Relaxed structures from a DFT study of these cases:
- Si2Cl6 adsorbed on methylated amorphous SiO2 (a model of SiOCH), with 2.8 Si-CH3 and 1.4 OH per nm²
- the reaction O-H* + Si2Cl6 → O-Si(SiCl3)Cl2* + HCl on methylated amorphous SiO2 (a model of SiOCH), with 2.8 Si-CH3 and 1.4 OH per nm²
- the reaction O-H* + Si2Cl6 → O-SiCl3* + SiHCl3 on methylated amorphous SiO2 (a model of SiOCH), with 2.8 Si-CH3 and 1.4 OH per nm²

They can include metastable forms and reference structures, such as a clean host or a free molecule. Learned potentials proposed many of the starting structures, and made any amorphous part.

A slab (C4Cl5H19O56Si31), relaxed in r2SCAN+rVV10 with the first 34 atoms held:
115
Lattice="12.0481 0 0 -0.1842 12.0409 0 0 0 32.5" pbc="T T F"
H 6.495 8.504 6
H 1.397 2.37 6.221
H 5.891 4.253 6.189
H 11.44 11.547 6.236
O 0.269 11.59 6.618
O 0.771 2.226 6.933
O 8.161 3.645 7.092
H 10.634 4.226 7.212
Si 6.606 3.958 7.436
Si 6.571 8.685 7.449
Si 0.771 0.764 7.654
O 7.192 10.182 7.744
H 2.94 4.14 7.884
Si 9.444 3.98 8.027
O 5.941 2.668 8.148
O 7.549 7.546 8.092
O 5.076 8.57 8.086
O 2.237 0.405 8.21
O 6.488 5.182 8.481
O 9.145 0.083 8.704
O 11.695 0.874 8.784
O 9.067 5.368 8.81
O 3.884 10.753 8.875
O 9.703 2.679 8.951
Si 7.654 6.183 8.968
Si 7.948 10.878 9
Si 3.326 0.06 9.346
Si 10.2 1.178 9.301
Si 4.285 9.267 9.312
O 8.806 9.659 9.647
O 2.968 8.441 9.835
O 6.863 11.426 10.101
O 5.329 9.28 10.562
O 2.308 11.819 10.685
Si 3.017 4.298 9.33
O 3.012 5.893 9.464
O 4.472 1.164 9.661
Si 5.365 2.514 9.669
O 4.385 3.747 9.99
O 1.806 3.594 10.149
O 7.309 6.462 10.517
Si 2.851 7.022 10.578
O 6.534 2.621 10.808
O 10.327 1.092 10.904
Si 9.204 9.48 11.212
O 1.407 6.789 11.283
O 11.729 3.27 11.534
O 10.681 10.03 11.485
O 4.138 7.028 11.577
Si 1.302 3.316 11.665
O 9.02 7.967 11.719
Si 7.093 11.466 11.715
Si 10.464 2.35 11.914
O 9.033 3.161 11.862
Si 4.968 8.398 11.917
Si 7.574 2.411 12.036
Si 7.675 7.09 11.954
Si 2.009 0.291 12.136
O 7.936 0.846 12.067
O 8.18 10.353 12.096
O 1.962 1.925 12.215
O 0.32 11.825 12.348
O 6.409 7.965 12.516
O 1.692 4.575 12.64
Si 1.159 6.122 12.748
O 5.865 11.261 12.741
Si 11.429 10.604 12.794
O 3.971 9.242 12.864
O 8.002 5.964 13.038
O 11.698 6.12 13.348
O 0.244 9.35 13.323
O 2.747 11.611 13.256
O 10.755 1.839 13.409
O 7.066 2.759 13.535
H 9.197 3.889 13.746
O 1.929 7.175 13.732
O 10.389 11.259 13.879
Si 3.354 10.271 13.958
Si 1.129 8.469 14.362
Si 5.967 11.239 14.408
Si 10.295 0.718 14.467
O 9.146 4.269 14.633
Si 8.495 5.771 14.582
H 7.071 9.116 14.72
H 8.286 10.385 14.721
O 8.767 1.026 14.849
O 6.216 0.724 14.919
Si 7.356 1.873 14.913
Si 11.304 6.453 14.934
O 2.259 9.497 14.881
O 4.538 10.694 14.945
O 9.716 6.794 14.958
C 7.282 10.133 15.053
H 6.224 5.476 15.443
O 0.074 7.813 15.397
H 11.437 4.121 15.702
C 7.096 6.062 15.734
H 6.817 7.117 15.703
O 11.226 0.921 15.783
H 0.878 5.022 16.048
C 11.835 5.08 16.033
H 7.255 10.149 16.145
Cl 2.883 1.177 16.281
C 7.194 2.773 16.499
H 6.272 3.354 16.533
H 8.038 3.422 16.715
H 7.353 5.819 16.766
H 11.506 5.253 17.06
Cl 11.454 10.384 17.235
Si 11.591 0.379 17.253
H 7.13 2.013 17.281
Si 1.635 1.196 17.888
Cl 10.181 1.01 18.588
Cl 1.482 3.104 18.592
Cl 2.398 0.021 19.365

A slab (C4Cl5H19O56Si31), relaxed in r2SCAN+rVV10 with the first 34 atoms held:
115
Lattice="12.0481 0 0 -0.1842 12.0409 0 0 0 32.5" pbc="T T F"
H 6.495 8.504 6
H 1.397 2.37 6.221
H 5.891 4.253 6.189
H 11.44 11.547 6.236
O 0.269 11.59 6.618
O 0.771 2.226 6.933
O 8.161 3.645 7.092
H 10.634 4.226 7.212
Si 6.606 3.958 7.436
Si 6.571 8.685 7.449
Si 0.771 0.764 7.654
O 7.192 10.182 7.744
H 2.94 4.14 7.884
Si 9.444 3.98 8.027
O 5.941 2.668 8.148
O 7.549 7.546 8.092
O 5.076 8.57 8.086
O 2.237 0.405 8.21
O 6.488 5.182 8.481
O 9.145 0.083 8.704
O 11.695 0.874 8.784
O 9.067 5.368 8.81
O 3.884 10.753 8.875
O 9.703 2.679 8.951
Si 7.654 6.183 8.968
Si 7.948 10.878 9
Si 3.326 0.06 9.346
Si 10.2 1.178 9.301
Si 4.285 9.267 9.312
O 8.806 9.659 9.647
O 2.968 8.441 9.835
O 6.863 11.426 10.101
O 5.329 9.28 10.562
O 2.308 11.819 10.685
Si 3.016 4.301 9.329
O 3.014 5.895 9.466
O 4.472 1.164 9.661
Si 5.364 2.515 9.669
O 4.383 3.746 9.99
O 1.8 3.602 10.145
O 7.31 6.462 10.518
Si 2.85 7.023 10.581
O 6.531 2.623 10.811
O 10.327 1.093 10.903
Si 9.202 9.482 11.214
O 1.409 6.789 11.29
O 11.726 3.274 11.534
O 10.678 10.034 11.489
O 4.137 7.032 11.582
Si 1.299 3.319 11.661
O 9.021 7.969 11.72
Si 7.093 11.47 11.715
Si 10.462 2.352 11.911
O 9.032 3.166 11.855
Si 4.97 8.4 11.919
Si 7.575 2.414 12.035
Si 7.677 7.091 11.954
Si 2.006 0.292 12.133
O 7.938 0.849 12.065
O 8.177 10.355 12.097
O 1.962 1.927 12.2
O 0.316 11.831 12.347
O 6.411 7.966 12.516
O 1.694 4.573 12.641
O 5.864 11.272 12.743
Si 1.162 6.12 12.756
Si 11.431 10.606 12.797
O 3.979 9.247 12.869
O 8.006 5.966 13.04
O 0.252 9.353 13.318
O 2.739 11.612 13.256
O 10.747 1.839 13.403
O 11.705 6.114 13.363
O 7.075 2.762 13.538
H 9.205 3.891 13.745
O 1.933 7.177 13.737
O 10.397 11.257 13.89
Si 3.355 10.277 13.958
Si 1.133 8.474 14.363
Si 5.963 11.251 14.41
Si 10.301 0.719 14.469
O 9.158 4.273 14.631
Si 8.502 5.773 14.583
H 7.053 9.12 14.724
H 8.277 10.381 14.717
O 6.221 0.733 14.926
O 8.773 1.023 14.856
Si 7.365 1.876 14.916
Si 11.308 6.459 14.947
O 2.265 9.499 14.882
O 4.532 10.714 14.948
O 9.72 6.798 14.963
C 7.273 10.137 15.053
Cl 2.484 2.257 15.433
H 6.227 5.485 15.442
O 0.075 7.825 15.4
H 11.435 4.136 15.738
C 7.105 6.06 15.738
H 6.836 7.118 15.721
O 11.237 0.939 15.771
H 0.879 5.036 16.079
C 11.836 5.096 16.063
H 7.25 10.156 16.146
C 7.213 2.778 16.502
H 6.299 3.371 16.536
H 8.066 3.416 16.716
H 7.362 5.803 16.766
H 11.505 5.284 17.087
Si 11.916 0.545 17.169
Si 1.993 1.543 17.28
H 7.138 2.019 17.286
Cl -0.155 10.561 17.302
Cl 3.393 0.188 17.858
Cl 1.988 3.1 18.597
Cl 10.745 1.224 18.697

A slab (C4H20O56Si29), relaxed in r2SCAN+rVV10 with the first 34 atoms held:
109
Lattice="12.0481 0 0 -0.1842 12.0409 0 0 0 32.5" pbc="T T F"
H 6.495 8.504 6
H 1.397 2.37 6.221
H 5.891 4.253 6.189
H 11.44 11.547 6.236
O 0.269 11.591 6.618
O 0.771 2.226 6.933
O 8.161 3.645 7.092
H 10.633 4.226 7.212
Si 6.606 3.958 7.436
Si 6.571 8.685 7.449
Si 0.771 0.764 7.654
O 7.192 10.182 7.744
H 2.94 4.14 7.884
Si 9.444 3.98 8.027
O 5.941 2.668 8.148
O 7.549 7.546 8.092
O 5.076 8.57 8.086
O 2.237 0.405 8.21
O 6.488 5.182 8.481
O 9.145 0.083 8.704
O 11.695 0.874 8.784
O 9.067 5.368 8.81
O 3.884 10.753 8.875
O 9.703 2.679 8.951
Si 7.654 6.183 8.968
Si 7.948 10.878 9.001
Si 3.326 0.06 9.347
Si 10.2 1.178 9.301
Si 4.285 9.267 9.312
O 8.806 9.659 9.647
O 2.968 8.441 9.835
O 6.863 11.426 10.101
O 5.329 9.28 10.562
O 2.308 11.819 10.685
Si 3.013 4.297 9.331
O 3.009 5.892 9.468
O 4.473 1.164 9.663
Si 5.366 2.515 9.669
O 4.382 3.745 9.99
O 1.8 3.596 10.151
O 7.307 6.465 10.517
Si 2.849 7.023 10.58
O 6.538 2.631 10.805
O 10.324 1.085 10.904
Si 9.202 9.484 11.213
O 1.408 6.793 11.291
O 10.68 10.033 11.481
O 11.729 3.253 11.551
O 4.137 7.031 11.58
Si 1.301 3.313 11.668
O 9.019 7.971 11.72
Si 7.09 11.468 11.715
Si 10.467 2.326 11.934
O 9.042 3.152 11.877
Si 4.969 8.4 11.917
Si 7.575 2.415 12.036
Si 7.675 7.093 11.953
Si 2.01 0.293 12.133
O 7.927 0.849 12.062
O 8.18 10.357 12.097
O 1.973 1.928 12.215
O 0.319 11.832 12.34
O 6.409 7.967 12.517
O 1.689 4.573 12.643
O 5.861 11.263 12.742
Si 1.159 6.12 12.754
Si 11.437 10.604 12.786
O 3.972 9.246 12.865
O 8.003 5.965 13.036
O 0.275 9.352 13.287
O 2.739 11.616 13.263
O 10.761 1.803 13.421
O 11.699 6.125 13.357
O 7.06 2.767 13.533
H 9.209 3.889 13.74
O 1.933 7.169 13.742
O 10.419 11.237 13.899
Si 3.355 10.276 13.957
Si 1.135 8.474 14.348
Si 5.961 11.251 14.409
Si 10.296 0.694 14.507
O 9.163 4.276 14.625
Si 8.5 5.771 14.577
H 7.055 9.124 14.73
H 8.276 10.388 14.703
O 8.753 1.016 14.821
O 6.205 0.736 14.919
Si 7.359 1.873 14.904
Si 11.302 6.475 14.938
O 2.261 9.5 14.88
O 4.532 10.706 14.949
O 9.712 6.804 14.958
C 7.277 10.143 15.051
H 6.225 5.476 15.43
O 0.061 7.849 15.383
C 7.1 6.054 15.73
H 6.827 7.111 15.711
H 11.436 4.157 15.755
O 11.089 0.883 15.905
H 11.96 0.498 16.002
H 0.883 5.063 16.065
C 11.84 5.121 16.06
H 7.266 10.17 16.143
C 7.221 2.773 16.493
H 6.302 3.358 16.544
H 8.071 3.418 16.692
H 7.352 5.798 16.759
H 11.519 5.321 17.085
H 7.169 2.012 17.276

A slab (C4Cl3H19O56Si30), relaxed in r2SCAN+rVV10 with the first 34 atoms held:
112
Lattice="12.0481 0 0 -0.1842 12.0409 0 0 0 32.5" pbc="T T F"
H 6.495 8.504 6
H 1.397 2.37 6.221
H 5.891 4.253 6.189
H 11.44 11.547 6.236
O 0.269 11.591 6.618
O 0.771 2.226 6.933
O 8.161 3.645 7.092
H 10.633 4.226 7.212
Si 6.606 3.958 7.436
Si 6.571 8.685 7.449
Si 0.771 0.764 7.654
O 7.192 10.182 7.744
H 2.94 4.14 7.884
Si 9.444 3.98 8.027
O 5.941 2.668 8.148
O 7.549 7.546 8.092
O 5.076 8.57 8.086
O 2.237 0.405 8.21
O 6.488 5.182 8.481
O 9.145 0.083 8.704
O 11.695 0.874 8.784
O 9.067 5.368 8.81
O 3.884 10.753 8.875
O 9.703 2.679 8.951
Si 7.654 6.183 8.968
Si 7.948 10.878 9.001
Si 3.326 0.06 9.347
Si 10.2 1.178 9.301
Si 4.285 9.267 9.312
O 8.806 9.659 9.647
O 2.968 8.441 9.835
O 6.863 11.426 10.101
O 5.329 9.28 10.562
O 2.308 11.819 10.685
Si 3.015 4.299 9.33
O 3.008 5.893 9.47
O 4.472 1.165 9.662
Si 5.366 2.515 9.669
O 4.385 3.747 9.989
O 1.804 3.592 10.148
O 7.306 6.462 10.516
Si 2.848 7.024 10.582
O 6.537 2.628 10.807
O 10.327 1.091 10.904
Si 9.202 9.48 11.213
O 1.406 6.793 11.291
O 11.729 3.268 11.538
O 10.682 10.023 11.481
O 4.135 7.032 11.582
Si 1.302 3.315 11.665
O 9.017 7.967 11.72
Si 7.093 11.468 11.715
Si 10.468 2.343 11.918
O 9.039 3.159 11.869
Si 4.968 8.402 11.918
Si 7.576 2.414 12.034
Si 7.672 7.09 11.953
Si 2.006 0.291 12.134
O 7.936 0.849 12.059
O 8.18 10.356 12.096
O 1.961 1.925 12.214
O 0.315 11.826 12.336
O 6.408 7.967 12.517
O 1.693 4.573 12.639
O 5.866 11.269 12.745
Si 1.16 6.119 12.755
Si 11.438 10.597 12.785
O 3.976 9.251 12.865
O 7.998 5.962 13.036
O 0.268 9.349 13.302
O 2.734 11.613 13.262
O 10.767 1.824 13.41
O 11.701 6.118 13.359
O 7.066 2.761 13.534
H 9.211 3.897 13.739
O 1.933 7.168 13.742
O 10.401 11.241 13.881
Si 3.353 10.277 13.96
Si 1.135 8.47 14.357
Si 5.961 11.249 14.413
Si 10.295 0.7 14.461
O 9.161 4.276 14.626
Si 8.499 5.773 14.578
H 7.052 9.119 14.72
H 8.274 10.382 14.726
O 8.762 1.01 14.817
O 6.214 0.733 14.927
Si 7.364 1.871 14.907
Si 11.301 6.468 14.941
O 9.712 6.806 14.95
O 2.268 9.49 14.882
O 4.53 10.712 14.95
C 7.269 10.134 15.056
H 6.227 5.477 15.441
O 0.065 7.837 15.391
H 11.494 4.135 15.691
C 7.102 6.058 15.734
H 6.825 7.114 15.71
O 11.198 0.896 15.795
C 11.818 5.106 16.062
H 7.242 10.149 16.148
H 0.858 5.099 16.164
C 7.243 2.771 16.498
H 6.35 3.395 16.54
H 8.116 3.382 16.707
H 7.359 5.809 16.764
H 11.398 5.246 17.061
Si 11.416 0.425 17.309
H 7.151 2.013 17.279
Cl 0.407 10.858 17.358
Cl 9.447 11.974 18.147
Cl 0.197 1.949 18.347

A slab (C4Cl3H19O56Si30), relaxed in r2SCAN+rVV10 with the first 34 atoms held:
112
Lattice="12.0481 0 0 -0.1842 12.0409 0 0 0 32.5" pbc="T T F"
H 6.495 8.504 6
H 1.397 2.37 6.221
H 5.891 4.253 6.189
H 11.44 11.547 6.236
O 0.269 11.59 6.618
O 0.771 2.226 6.933
O 8.161 3.645 7.092
H 10.634 4.226 7.212
Si 6.606 3.958 7.436
Si 6.571 8.685 7.449
Si 0.771 0.764 7.654
O 7.192 10.182 7.744
H 2.94 4.14 7.884
Si 9.444 3.98 8.027
O 5.941 2.668 8.148
O 7.549 7.546 8.092
O 5.076 8.57 8.086
O 2.237 0.405 8.21
O 6.488 5.182 8.481
O 9.145 0.083 8.704
O 11.695 0.874 8.784
O 9.067 5.368 8.81
O 3.884 10.753 8.875
O 9.703 2.679 8.951
Si 7.654 6.183 8.968
Si 7.948 10.878 9.001
Si 3.326 0.06 9.347
Si 10.2 1.178 9.301
Si 4.285 9.267 9.312
O 8.806 9.659 9.647
O 2.968 8.441 9.835
O 6.863 11.426 10.101
O 5.329 9.28 10.562
O 2.308 11.819 10.685
Si 3.014 4.298 9.33
O 3.007 5.892 9.467
O 4.472 1.164 9.662
Si 5.364 2.516 9.668
O 4.383 3.747 9.989
O 1.804 3.591 10.149
O 7.313 6.462 10.518
Si 2.85 7.023 10.58
O 6.536 2.628 10.804
O 10.329 1.091 10.904
Si 9.203 9.485 11.214
O 1.409 6.79 11.29
O 11.732 3.265 11.546
O 10.679 10.038 11.492
O 4.14 7.028 11.577
Si 1.305 3.313 11.668
O 9.023 7.971 11.719
Si 7.091 11.469 11.715
Si 10.467 2.343 11.92
O 9.038 3.16 11.866
Si 4.973 8.397 11.917
Si 7.576 2.415 12.031
Si 7.681 7.092 11.953
Si 2.012 0.289 12.136
O 7.935 0.85 12.058
O 8.178 10.356 12.097
O 1.966 1.923 12.215
O 0.324 11.823 12.357
O 6.414 7.964 12.515
O 1.7 4.572 12.64
O 5.864 11.271 12.745
Si 1.165 6.117 12.754
Si 11.435 10.6 12.802
O 3.985 9.239 12.873
O 8.012 5.968 13.039
O 2.756 11.604 13.245
O 0.249 9.342 13.32
O 10.754 1.824 13.412
O 11.708 6.109 13.363
O 7.062 2.765 13.529
H 9.201 3.891 13.73
O 1.936 7.171 13.737
O 10.408 11.249 13.904
Si 3.359 10.271 13.959
Si 1.136 8.466 14.363
Si 5.958 11.254 14.412
Si 10.284 0.709 14.476
O 9.159 4.266 14.619
Si 8.508 5.768 14.581
H 7.043 9.126 14.736
H 8.273 10.38 14.71
O 8.747 1.01 14.819
O 6.2 0.74 14.922
Si 7.353 1.876 14.903
Si 11.317 6.45 14.948
O 2.265 9.495 14.878
O 9.728 6.787 14.967
O 4.532 10.708 14.953
C 7.271 10.144 15.055
H 6.228 5.494 15.437
O 0.081 7.816 15.402
C 7.112 6.058 15.737
H 6.853 7.118 15.728
O 11.14 0.934 15.831
H 11.399 4.132 15.764
H 0.883 4.986 16.038
Cl 2.051 1.074 16.106
C 11.842 5.082 16.06
H 7.256 10.171 16.148
C 7.229 2.776 16.494
H 6.327 3.386 16.54
H 8.094 3.398 16.699
H 7.366 5.791 16.764
Si 0.244 0.578 16.876
H 11.555 5.293 17.092
H 7.149 2.016 17.275
Cl 0.02 10.638 17.289
Cl 11.972 1.639 18.57
